Relaxed structures from a DFT study of Cu at the Σ9 (221)[1-10] symmetric tilt grain boundary in fcc Al

They can include metastable forms and reference structures, such as a clean host or a free molecule. Learned potentials proposed many of the starting structures, and made any amorphous part.

A periodic cell (Al160Cu), relaxed in r2SCAN with the first 24 atoms held:
161
Lattice="5.6493 8.4739 0 -5.6493 8.4739 0 0 0 27.4656" pbc="T T T"
Al -1.412 5.202 0.599
Al 1.412 5.202 0.599
Al -1.412 13.676 0.599
Al 1.412 13.676 0.599
Al -2.824 7.484 1.236
Al 0 7.484 1.236
Al 2.824 7.484 1.236
Al 0 15.958 1.236
Al -4.237 9.915 1.793
Al -1.412 9.915 1.793
Al 1.412 9.915 1.793
Al 4.237 9.915 1.793
Al -2.824 5.678 25.673
Al 0 5.678 25.673
Al 2.824 5.678 25.673
Al 0 14.152 25.673
Al -1.412 3.247 26.23
Al 1.412 3.247 26.23
Al -1.412 11.721 26.23
Al 1.412 11.721 26.23
Al 0 0.965 26.867
Al -2.825 9.439 26.867
Al 0 9.439 26.867
Al 2.825 9.439 26.867
Al -0.001 3.744 2.499
Al -2.825 12.217 2.498
Al -0.001 12.217 2.498
Al 2.824 12.217 2.499
Al -1.41 6.104 3.238
Al 1.411 6.105 3.236
Al -1.414 14.578 3.236
Al 1.412 14.576 3.23
Al -0.004 0.014 3.831
Al -2.826 8.485 3.831
Al -0.002 8.487 3.834
Al 2.822 8.486 3.834
Al -1.416 2.344 4.508
Al 1.41 2.344 4.511
Al -1.414 10.817 4.508
Al 1.409 10.818 4.513
Al -2.826 4.687 5.184
Al -0.001 4.686 5.184
Al 2.822 4.687 5.184
Al -0.002 13.161 5.182
Al -4.242 7.059 5.825
Al -1.416 7.065 5.846
Al 1.407 7.065 5.845
Al 4.23 7.066 5.844
Al -0.011 0.945 6.496
Al -2.827 9.418 6.497
Al -0.006 9.416 6.505
Al 2.816 9.415 6.505
Al -1.422 3.292 7.173
Al 1.405 3.292 7.184
Al -1.417 11.767 7.174
Al 1.405 11.77 7.184
Al -2.83 5.63 7.842
Al -0.009 5.637 7.842
Al 2.816 5.637 7.841
Al -0.01 14.104 7.842
Al -4.25 7.985 8.428
Al -1.421 8.015 8.492
Al 1.401 8.014 8.497
Al 4.221 8.014 8.491
Al -0.024 1.903 9.155
Al -2.822 10.375 9.156
Al -0.002 10.369 9.174
Al 2.805 10.371 9.173
Al -1.432 4.225 9.858
Al 1.399 4.214 9.873
Al -1.416 12.699 9.859
Al 1.4 12.705 9.885
Al -2.827 6.594 10.46
Al -0.007 6.599 10.458
Al 2.805 6.599 10.457
Al -0.024 15.07 10.461
Al -4.25 8.896 10.972
Al -1.408 8.967 11.157
Al 1.398 8.971 11.184
Al 4.205 8.964 11.156
Al -0.032 2.821 11.89
Al -2.816 11.298 11.888
Al -0.013 11.276 11.928
Al 2.813 11.276 11.928
Al -1.424 5.232 12.483
Al 1.399 5.247 12.482
Al -1.428 13.707 12.484
Al 1.398 13.741 12.504
Al -0.024 7.529 13.102
Al 2.818 7.529 13.102
Al -2.827 7.552 13.111
Al -0.026 16.029 13.11
Cu -4.246 9.664 13.211
Al 1.406 11.761 14.328
Al -1.445 3.302 14.351
Al 1.408 3.356 14.377
Al -1.391 11.774 14.351
Al 0.003 9.466 14.962
Al 2.806 9.465 14.964
Al -0.083 0.977 15.107
Al -2.758 9.45 15.107
Al -4.248 6.989 15.534
Al -1.427 7.017 15.505
Al 1.401 7.025 15.493
Al 4.23 7.018 15.503
Al -2.836 4.718 16.268
Al -0.018 4.73 16.272
Al 2.827 4.73 16.27
Al -0.005 13.192 16.266
Al -1.438 2.38 17.017
Al 1.403 2.378 17.025
Al 1.403 10.835 16.99
Al -1.406 10.854 17.017
Al -2.836 8.446 17.619
Al -0.01 8.457 17.571
Al 2.82 8.456 17.57
Al -0.002 16.919 17.62
Al -1.42 6.128 18.271
Al 1.406 6.132 18.263
Al -1.418 14.604 18.271
Al 1.406 14.597 18.281
Al -0.012 3.786 18.954
Al -2.83 12.26 18.954
Al -0.003 12.261 18.957
Al 2.811 12.26 18.958
Al -4.243 9.881 19.623
Al -1.416 9.879 19.621
Al 1.406 9.878 19.608
Al 4.227 9.879 19.622
Al -2.829 7.527 20.287
Al -0.004 7.533 20.269
Al 2.817 7.531 20.27
Al -0.006 16.002 20.286
Al -1.416 5.184 20.949
Al 1.407 5.184 20.943
Al -1.417 13.657 20.949
Al 1.408 13.655 20.956
Al -0.003 2.832 21.608
Al -2.828 11.305 21.609
Al -0.002 11.303 21.609
Al 2.821 11.303 21.609
Al -4.238 8.93 22.28
Al -1.413 8.93 22.278
Al 1.411 8.93 22.273
Al 4.234 8.93 22.279
Al -0.002 6.589 22.946
Al 2.819 6.589 22.946
Al -2.827 6.587 22.951
Al -0.005 15.062 22.951
Al -1.414 4.252 23.628
Al 1.412 4.254 23.629
Al -1.415 12.727 23.628
Al 1.411 12.726 23.631
Al -0.001 1.875 24.226
Al -2.824 10.348 24.226
Al 0.001 10.348 24.225
Al 2.824 10.349 24.226
Al -4.238 7.984 24.965
Al -1.412 7.985 24.963
Al 1.412 7.983 24.962
Al 4.235 7.982 24.963

A periodic cell (Al159Cu), relaxed in r2SCAN with the first 24 atoms held:
160
Lattice="5.6493 8.4739 0 -5.6493 8.4739 0 0 0 27.4656" pbc="T T T"
Al -1.412 5.202 0.599
Al 1.412 5.202 0.599
Al -1.412 13.676 0.599
Al 1.412 13.676 0.599
Al -2.824 7.484 1.236
Al 0 7.484 1.236
Al 2.824 7.484 1.236
Al 0 15.958 1.236
Al -4.237 9.915 1.793
Al -1.412 9.915 1.793
Al 1.412 9.915 1.793
Al 4.237 9.915 1.793
Al -2.824 5.678 25.673
Al 0 5.678 25.673
Al 2.824 5.678 25.673
Al 0 14.152 25.673
Al -1.412 3.247 26.23
Al 1.412 3.247 26.23
Al -1.412 11.721 26.23
Al 1.412 11.721 26.23
Al 0 0.965 26.867
Al -2.825 9.439 26.867
Al 0 9.439 26.867
Al 2.825 9.439 26.867
Al -0.003 3.75 2.515
Al -2.827 12.225 2.518
Al -0.002 12.224 2.516
Al 2.823 12.223 2.514
Al -1.415 6.115 3.252
Al 1.41 6.116 3.254
Al -1.415 14.59 3.255
Al 1.409 14.589 3.254
Al -0.005 0.026 3.848
Al -2.829 8.501 3.847
Al -0.005 8.501 3.848
Al 2.82 8.502 3.848
Al -1.42 2.358 4.535
Al 1.407 2.358 4.537
Al -1.417 10.832 4.537
Al 1.408 10.831 4.533
Al -2.831 4.707 5.213
Al -0.007 4.706 5.212
Al 2.818 4.707 5.217
Al -0.007 13.18 5.214
Al -4.247 7.09 5.874
Al -1.421 7.091 5.873
Al 1.403 7.093 5.878
Al 4.226 7.093 5.878
Al -0.016 0.964 6.541
Al -2.837 9.438 6.538
Al -0.008 9.438 6.54
Al 2.812 9.438 6.545
Al -1.426 3.315 7.217
Al 1.399 3.315 7.22
Al -1.424 11.789 7.22
Al 1.4 11.788 7.216
Al -2.84 5.667 7.872
Al -0.014 5.668 7.873
Al 2.809 5.671 7.884
Al -0.017 14.143 7.874
Al -4.254 8.049 8.543
Al -1.431 8.049 8.542
Al 1.399 8.049 8.566
Al 4.215 8.051 8.567
Al -0.023 1.92 9.221
Al -2.843 10.404 9.216
Al -0.014 10.395 9.221
Al 2.806 10.391 9.231
Al -1.432 4.261 9.893
Al 1.393 4.274 9.911
Al -1.435 12.749 9.912
Al 1.392 12.736 9.893
Al -2.847 6.629 10.498
Al -0.027 6.63 10.494
Al 2.802 6.646 10.545
Al -0.019 15.105 10.495
Al -4.27 9.004 11.227
Al -1.423 9.004 11.227
Al 1.425 8.992 11.293
Al 4.18 8.992 11.291
Al -0.018 2.843 11.92
Al -2.847 11.321 11.925
Al -0.024 11.319 11.92
Al 2.804 11.336 11.919
Al -1.421 5.264 12.533
Al 1.372 13.74 12.532
Al 1.405 5.292 12.559
Al -1.453 13.767 12.56
Cu 2.8 7.431 13.046
Al -2.85 7.534 13.113
Al 0.005 7.549 13.11
Al -0.058 16.023 13.11
Al -1.427 3.235 14.305
Al 1.399 3.247 14.309
Al -1.429 11.722 14.309
Al 1.399 11.71 14.305
Al 2.808 9.359 14.711
Al -0.007 0.969 14.97
Al -2.84 9.44 14.966
Al -0.022 9.443 14.969
Al 1.42 6.969 15.393
Al 4.184 6.964 15.392
Al -4.27 6.996 15.478
Al -1.42 6.997 15.478
Al -2.839 4.699 16.205
Al -0.012 4.699 16.213
Al 2.809 4.689 16.23
Al -0.017 13.171 16.215
Al -1.447 2.317 16.929
Al 1.415 10.792 16.93
Al 1.393 2.337 16.965
Al -1.425 10.81 16.966
Al -0.005 8.418 17.539
Al 2.81 8.42 17.458
Al -0.025 16.894 17.541
Al -2.84 8.427 17.55
Al -1.424 6.097 18.226
Al 1.402 6.102 18.219
Al -1.428 14.575 18.219
Al 1.398 14.571 18.226
Al -0.019 3.753 18.903
Al -2.837 12.232 18.917
Al -0.007 12.226 18.903
Al 2.811 12.229 18.901
Al -4.251 9.854 19.58
Al -1.422 9.854 19.58
Al 1.406 9.853 19.566
Al 4.22 9.853 19.565
Al -2.835 7.509 20.242
Al -0.008 7.509 20.238
Al 2.815 7.513 20.223
Al -0.013 15.982 20.24
Al -1.422 5.161 20.912
Al 1.403 5.164 20.909
Al -1.421 13.638 20.908
Al 1.403 13.635 20.912
Al -0.008 2.813 21.574
Al -2.83 11.288 21.581
Al -0.004 11.288 21.575
Al 2.819 11.286 21.577
Al -4.243 8.917 22.248
Al -1.416 8.917 22.248
Al 1.408 8.917 22.246
Al 4.231 8.918 22.245
Al -2.83 6.575 22.925
Al -0.005 6.575 22.923
Al 2.819 6.575 22.917
Al -0.007 15.049 22.924
Al -1.416 4.242 23.612
Al 1.409 4.243 23.612
Al -1.416 12.718 23.612
Al 1.407 12.718 23.613
Al -0.001 1.867 24.209
Al -2.825 10.341 24.21
Al 0 10.341 24.209
Al 2.824 10.341 24.209
Al -4.24 7.98 24.947
Al -1.414 7.98 24.947
Al 1.41 7.979 24.946
Al 4.234 7.98 24.945

A periodic cell (Al159Cu), relaxed in r2SCAN with the first 24 atoms held:
160
Lattice="5.6493 8.4739 0 -5.6493 8.4739 0 0 0 27.4656" pbc="T T T"
Al -1.412 5.202 0.599
Al 1.412 5.202 0.599
Al -1.412 13.676 0.599
Al 1.412 13.676 0.599
Al -2.824 7.484 1.236
Al 0 7.484 1.236
Al 2.824 7.484 1.236
Al 0 15.958 1.236
Al -4.237 9.915 1.793
Al -1.412 9.915 1.793
Al 1.412 9.915 1.793
Al 4.237 9.915 1.793
Al -2.824 5.678 25.673
Al 0 5.678 25.673
Al 2.824 5.678 25.673
Al 0 14.152 25.673
Al -1.412 3.247 26.23
Al 1.412 3.247 26.23
Al -1.412 11.721 26.23
Al 1.412 11.721 26.23
Al 0 0.965 26.867
Al -2.825 9.439 26.867
Al 0 9.439 26.867
Al 2.825 9.439 26.867
Al -0.002 3.742 2.512
Al -2.828 12.217 2.511
Al -0.002 12.217 2.511
Al 2.823 12.217 2.514
Al -1.415 6.104 3.249
Al 1.409 6.104 3.247
Al -1.414 14.578 3.249
Al 1.411 14.577 3.247
Al -0.006 0.01 3.845
Al -2.829 8.484 3.846
Al -0.004 8.484 3.846
Al 2.822 8.485 3.845
Al -1.418 2.336 4.529
Al 1.406 2.335 4.53
Al -1.419 10.809 4.529
Al 1.407 10.809 4.53
Al -2.83 4.681 5.204
Al -0.007 4.681 5.204
Al 2.818 4.682 5.204
Al -0.006 13.156 5.204
Al -4.247 7.061 5.866
Al -1.422 7.062 5.871
Al 1.403 7.062 5.868
Al 4.226 7.06 5.873
Al -0.013 0.929 6.533
Al -2.837 9.402 6.535
Al -0.012 9.402 6.537
Al 2.813 9.403 6.534
Al -1.425 3.273 7.207
Al 1.398 3.273 7.203
Al -1.425 11.745 7.201
Al 1.4 11.748 7.202
Al -2.836 5.628 7.864
Al -0.018 5.628 7.864
Al 2.808 5.626 7.867
Al -0.015 14.101 7.866
Al -4.255 8.004 8.539
Al -1.431 8.011 8.548
Al 1.393 8.005 8.537
Al 4.218 8.002 8.545
Al -0.021 1.868 9.216
Al -2.845 10.347 9.222
Al -0.018 10.347 9.223
Al 2.808 10.342 9.215
Al -1.433 4.206 9.883
Al 1.382 4.199 9.868
Al -1.432 12.676 9.868
Al 1.401 12.673 9.869
Al -2.855 6.58 10.491
Al -0.014 6.58 10.492
Al 2.816 6.569 10.489
Al -0.036 15.044 10.486
Al -4.279 8.932 11.251
Al 1.408 8.933 11.252
Al 4.214 8.949 11.256
Al -1.436 8.95 11.251
Al -0.011 2.791 11.928
Al -2.83 11.272 11.932
Al -0.037 11.275 11.929
Al 2.794 11.266 11.927
Cu -1.433 13.658 12.239
Al -1.436 5.213 12.488
Al 1.451 5.186 12.47
Al 1.328 13.659 12.469
Al 2.853 7.376 13.137
Al -2.877 7.461 13.132
Al 0 7.461 13.131
Al -0.081 15.849 13.138
Al -1.425 11.964 14.234
Al -1.425 3.264 14.315
Al 1.386 3.289 14.327
Al 1.413 11.761 14.325
Al -0.004 0.977 14.9
Al -2.814 9.52 14.878
Al -0.039 9.521 14.876
Al 2.802 9.452 14.898
Al -4.252 7.059 15.517
Al -1.431 7.062 15.501
Al 1.391 7.06 15.514
Al 4.218 7.058 15.556
Al -2.831 4.745 16.225
Al -0.02 4.745 16.225
Al 2.801 4.75 16.238
Al -0.002 13.225 16.239
Al -1.426 2.367 16.946
Al 1.398 2.372 16.946
Al 1.398 10.845 16.947
Al -1.425 10.865 16.917
Al -2.833 8.487 17.538
Al -0.017 8.487 17.537
Al 2.807 8.483 17.553
Al 5.641 8.482 17.554
Al -1.422 6.145 18.242
Al 1.398 6.145 18.246
Al 1.407 14.618 18.246
Al -1.423 14.614 18.255
Al -0.011 3.792 18.91
Al -2.834 12.266 18.909
Al -0.012 12.265 18.911
Al 2.814 12.265 18.912
Al -4.243 9.896 19.582
Al -1.422 9.9 19.57
Al 1.398 9.896 19.582
Al 4.227 9.895 19.585
Al -2.831 7.548 20.242
Al -0.01 7.549 20.243
Al 2.815 7.545 20.248
Al -0.007 16.019 20.248
Al -1.418 5.193 20.92
Al 1.405 5.192 20.92
Al -1.419 13.664 20.922
Al 1.407 13.666 20.92
Al -0.003 2.841 21.584
Al -2.829 11.314 21.581
Al -0.004 11.314 21.583
Al 2.82 11.315 21.585
Al -1.416 8.941 22.249
Al -4.24 8.939 22.252
Al 1.409 8.939 22.252
Al 4.234 8.938 22.254
Al -2.829 6.595 22.927
Al -0.005 6.594 22.927
Al 2.819 6.594 22.929
Al -0.004 15.068 22.929
Al -1.415 4.258 23.617
Al 1.409 4.259 23.617
Al -1.415 12.732 23.617
Al 1.41 12.732 23.617
Al 0 1.879 24.212
Al -2.824 10.353 24.211
Al 0 10.352 24.211
Al 2.824 10.352 24.212
Al -4.238 7.986 24.949
Al -1.414 7.987 24.948
Al 1.41 7.987 24.949
Al 4.236 7.986 24.95

A periodic cell (Al159Cu), relaxed in r2SCAN with the first 24 atoms held:
160
Lattice="5.6493 8.4739 0 -5.6493 8.4739 0 0 0 27.4656" pbc="T T T"
Al -1.412 5.202 0.599
Al 1.412 5.202 0.599
Al -1.412 13.676 0.599
Al 1.412 13.676 0.599
Al -2.824 7.484 1.236
Al 0 7.484 1.236
Al 2.824 7.484 1.236
Al 0 15.958 1.236
Al -4.237 9.915 1.793
Al -1.412 9.915 1.793
Al 1.412 9.915 1.793
Al 4.237 9.915 1.793
Al -2.824 5.678 25.673
Al 0 5.678 25.673
Al 2.824 5.678 25.673
Al 0 14.152 25.673
Al -1.412 3.247 26.23
Al 1.412 3.247 26.23
Al -1.412 11.721 26.23
Al 1.412 11.721 26.23
Al 0 0.965 26.867
Al -2.825 9.439 26.867
Al 0 9.439 26.867
Al 2.825 9.439 26.867
Al -0.002 3.745 2.512
Al -2.826 12.22 2.516
Al -0.002 12.22 2.512
Al 2.823 12.22 2.512
Al -1.414 6.108 3.247
Al -1.414 14.584 3.25
Al 1.41 14.582 3.247
Al 1.411 6.11 3.25
Al -0.005 0.015 3.845
Al -2.828 8.49 3.844
Al -0.001 8.49 3.844
Al 2.821 8.488 3.846
Al -1.417 2.34 4.528
Al 1.408 2.34 4.53
Al -1.417 10.816 4.532
Al 1.409 10.815 4.528
Al -2.83 4.688 5.202
Al -0.005 4.687 5.199
Al 2.82 4.69 5.208
Al -0.005 13.162 5.199
Al -4.244 7.072 5.863
Al -1.422 7.072 5.862
Al 1.407 7.07 5.874
Al 4.226 7.07 5.875
Al -0.013 0.938 6.533
Al -2.836 9.418 6.531
Al -0.008 9.414 6.531
Al 2.815 9.41 6.537
Al -1.423 3.288 7.199
Al 1.402 3.298 7.205
Al -1.424 11.771 7.205
Al 1.402 11.763 7.198
Al -0.022 5.637 7.85
Al -2.838 5.638 7.861
Al 2.812 5.654 7.891
Al -0.005 14.113 7.853
Al -4.258 8.017 8.529
Al -1.421 8.019 8.53
Al 1.419 8.001 8.555
Al 4.201 8.002 8.55
Al -0.017 1.891 9.198
Al -2.841 10.373 9.2
Al -0.012 10.364 9.2
Al 2.81 10.373 9.196
Al -1.423 4.226 9.877
Al 1.411 4.245 9.871
Al -1.447 12.722 9.872
Al 1.387 12.702 9.875
Cu 2.803 6.563 10.394
Al -2.842 6.601 10.476
Al 0.022 6.598 10.468
Al -0.059 15.069 10.468
Al 1.414 8.927 11.191
Al 4.198 8.932 11.193
Al -4.266 8.962 11.205
Al -1.421 8.959 11.206
Al -0.018 2.8 11.905
Al -2.844 11.261 11.912
Al -0.02 11.273 11.905
Al 2.807 11.265 11.906
Al 1.42 5.24 12.437
Al -1.459 13.715 12.433
Al -1.418 5.231 12.481
Al 1.38 13.705 12.48
Al -2.845 7.506 13.105
Al -0.015 7.508 13.109
Al 2.802 7.483 13.061
Al -0.027 15.979 13.11
Al -1.425 3.254 14.296
Al 1.399 3.277 14.297
Al 1.403 11.73 14.297
Al -1.423 11.753 14.297
Al 2.812 9.438 14.932
Al -2.837 9.461 14.938
Al -0.018 9.456 14.949
Al -0.008 0.98 14.95
Al -4.255 7.022 15.495
Al -1.429 7.023 15.494
Al 1.399 7.026 15.492
Al 4.215 7.025 15.493
Al -2.837 4.716 16.215
Al -0.013 4.72 16.215
Al 2.812 4.721 16.217
Al -0.012 13.193 16.217
Al -1.427 2.355 16.954
Al 1.4 2.357 16.955
Al -1.426 10.832 16.955
Al 1.401 10.829 16.954
Al -2.837 8.452 17.553
Al -0.012 8.45 17.555
Al 2.813 8.451 17.552
Al -0.012 16.925 17.556
Al -1.422 6.119 18.238
Al 1.402 6.118 18.238
Al -1.422 14.591 18.238
Al 1.402 14.591 18.238
Al -0.011 3.773 18.913
Al -2.836 12.248 18.915
Al -0.011 12.248 18.913
Al 2.814 12.248 18.913
Al -4.246 9.875 19.584
Al -1.423 9.875 19.583
Al 1.402 9.875 19.584
Al 4.228 9.874 19.584
Al -2.832 7.525 20.246
Al -0.007 7.525 20.247
Al 2.817 7.525 20.248
Al -0.008 16 20.247
Al -1.418 5.177 20.922
Al 1.406 5.176 20.921
Al -1.419 13.649 20.922
Al 1.406 13.65 20.922
Al -0.004 2.825 21.584
Al -2.829 11.3 21.583
Al -0.004 11.301 21.583
Al 2.82 11.3 21.584
Al -4.241 8.928 22.253
Al -1.414 8.928 22.253
Al 1.41 8.927 22.254
Al 4.234 8.927 22.253
Al -2.829 6.585 22.93
Al -0.004 6.585 22.93
Al 2.82 6.584 22.93
Al -0.004 15.059 22.93
Al 1.41 4.25 23.617
Al -1.415 4.251 23.616
Al -1.414 12.724 23.616
Al 1.41 12.724 23.616
Al 0 1.873 24.212
Al -2.824 10.346 24.212
Al 0.001 10.347 24.213
Al 2.825 10.347 24.213
Al -4.238 7.983 24.952
Al -1.413 7.983 24.951
Al 1.411 7.983 24.95
Al 4.236 7.982 24.95

A periodic cell (Al159Cu), relaxed in r2SCAN with the first 24 atoms held:
160
Lattice="5.6493 8.4739 0 -5.6493 8.4739 0 0 0 27.4656" pbc="T T T"
Al -1.412 5.202 0.599
Al 1.412 5.202 0.599
Al -1.412 13.676 0.599
Al 1.412 13.676 0.599
Al -2.824 7.484 1.236
Al 0 7.484 1.236
Al 2.824 7.484 1.236
Al 0 15.958 1.236
Al -4.237 9.915 1.793
Al -1.412 9.915 1.793
Al 1.412 9.915 1.793
Al 4.237 9.915 1.793
Al -2.824 5.678 25.673
Al 0 5.678 25.673
Al 2.824 5.678 25.673
Al 0 14.152 25.673
Al -1.412 3.247 26.23
Al 1.412 3.247 26.23
Al -1.412 11.721 26.23
Al 1.412 11.721 26.23
Al 0 0.965 26.867
Al -2.825 9.439 26.867
Al 0 9.439 26.867
Al 2.825 9.439 26.867
Al -0.001 3.746 2.512
Al -2.826 12.222 2.512
Al -0.001 12.222 2.512
Al 2.823 12.22 2.512
Al -1.414 6.111 3.249
Al 1.413 6.111 3.249
Al 1.41 14.584 3.249
Al -1.413 14.584 3.251
Al -0.003 0.018 3.843
Al -2.827 8.492 3.846
Al -0.003 8.492 3.847
Al 2.823 8.492 3.843
Al -1.417 2.346 4.527
Al 1.409 2.347 4.526
Al -1.417 10.823 4.532
Al 1.407 10.822 4.526
Al -2.828 4.694 5.201
Al -0.006 4.694 5.2
Al 2.822 4.694 5.211
Al -0.006 13.169 5.21
Al -4.245 7.075 5.867
Al -1.421 7.079 5.869
Al 1.405 7.076 5.866
Al 4.228 7.071 5.872
Al -0.011 0.948 6.526
Al -2.833 9.432 6.535
Al -0.013 9.432 6.536
Al 2.814 9.423 6.524
Al -1.423 3.297 7.202
Al 1.395 3.296 7.194
Al -1.424 11.789 7.231
Al 1.406 11.772 7.195
Al -2.841 5.648 7.86
Al -0.007 5.647 7.861
Al 2.83 5.632 7.878
Al -0.027 14.108 7.873
Al -4.251 8.032 8.526
Al -1.428 8.04 8.533
Al 1.397 8.031 8.528
Al 4.222 8.038 8.522
Al -0.006 1.903 9.199
Al -2.819 10.408 9.203
Al -0.04 10.413 9.206
Al 2.798 10.381 9.198
Cu -1.425 12.723 9.833
Al -1.43 4.231 9.871
Al 1.441 4.236 9.871
Al 1.35 12.707 9.871
Al -2.854 6.601 10.471
Al -0.009 6.599 10.471
Al 2.822 6.577 10.453
Al -0.036 15.053 10.454
Al -4.256 8.969 11.207
Al -1.432 8.966 11.214
Al 1.392 8.97 11.207
Al 4.218 8.966 11.207
Al -0.013 2.814 11.899
Al -2.827 11.295 11.865
Al -0.037 11.296 11.863
Al 2.8 11.287 11.899
Al -1.432 13.665 12.385
Al -1.431 5.223 12.485
Al 1.39 5.22 12.489
Al 1.398 13.697 12.495
Al -2.85 7.5 13.107
Al -0.018 7.497 13.109
Al 2.815 7.477 13.096
Al -0.033 15.954 13.095
Al -1.425 3.238 14.297
Al 1.407 3.236 14.294
Al -1.425 11.726 14.272
Al 1.393 11.707 14.296
Al -0.011 0.961 14.942
Al 2.808 9.433 14.943
Al -2.833 9.438 14.951
Al -0.018 9.437 14.953
Al -4.257 7.004 15.491
Al -1.43 7.004 15.496
Al 1.398 7.006 15.494
Al 4.22 7.012 15.501
Al -2.84 4.701 16.212
Al -0.012 4.702 16.211
Al 2.813 4.7 16.207
Al -0.016 13.173 16.209
Al -1.426 2.341 16.955
Al 1.399 2.343 16.956
Al -1.426 10.818 16.958
Al 1.399 10.815 16.957
Al -2.837 8.436 17.555
Al -0.012 8.436 17.556
Al 2.811 8.437 17.554
Al -0.011 16.91 17.553
Al -1.423 6.104 18.236
Al 1.403 6.103 18.235
Al -1.423 14.577 18.237
Al 1.401 14.577 18.235
Al -0.011 3.763 18.913
Al -2.836 12.238 18.914
Al -0.012 12.237 18.915
Al 2.812 12.236 18.913
Al -4.245 9.864 19.584
Al -1.422 9.865 19.583
Al 1.401 9.864 19.584
Al 4.227 9.864 19.585
Al -2.833 7.515 20.246
Al -0.008 7.515 20.247
Al 2.816 7.514 20.247
Al -0.008 15.988 20.247
Al -1.42 5.169 20.921
Al 1.406 5.169 20.921
Al -1.419 13.642 20.921
Al 1.405 13.642 20.921
Al -0.004 2.82 21.583
Al -2.83 11.293 21.583
Al -0.004 11.293 21.583
Al 2.819 11.293 21.584
Al -4.24 8.921 22.253
Al -1.416 8.921 22.253
Al 1.409 8.921 22.254
Al 4.233 8.921 22.254
Al -2.83 6.579 22.93
Al -0.005 6.579 22.93
Al 2.819 6.579 22.929
Al -0.004 15.053 22.93
Al -1.415 4.247 23.616
Al 1.409 4.247 23.617
Al -1.415 12.72 23.616
Al 1.41 12.72 23.616
Al 0 1.87 24.213
Al -2.825 10.343 24.212
Al 0.001 10.343 24.212
Al 2.825 10.343 24.213
Al 4.236 7.981 24.95
Al -4.239 7.981 24.951
Al -1.414 7.982 24.951
Al 1.411 7.981 24.95
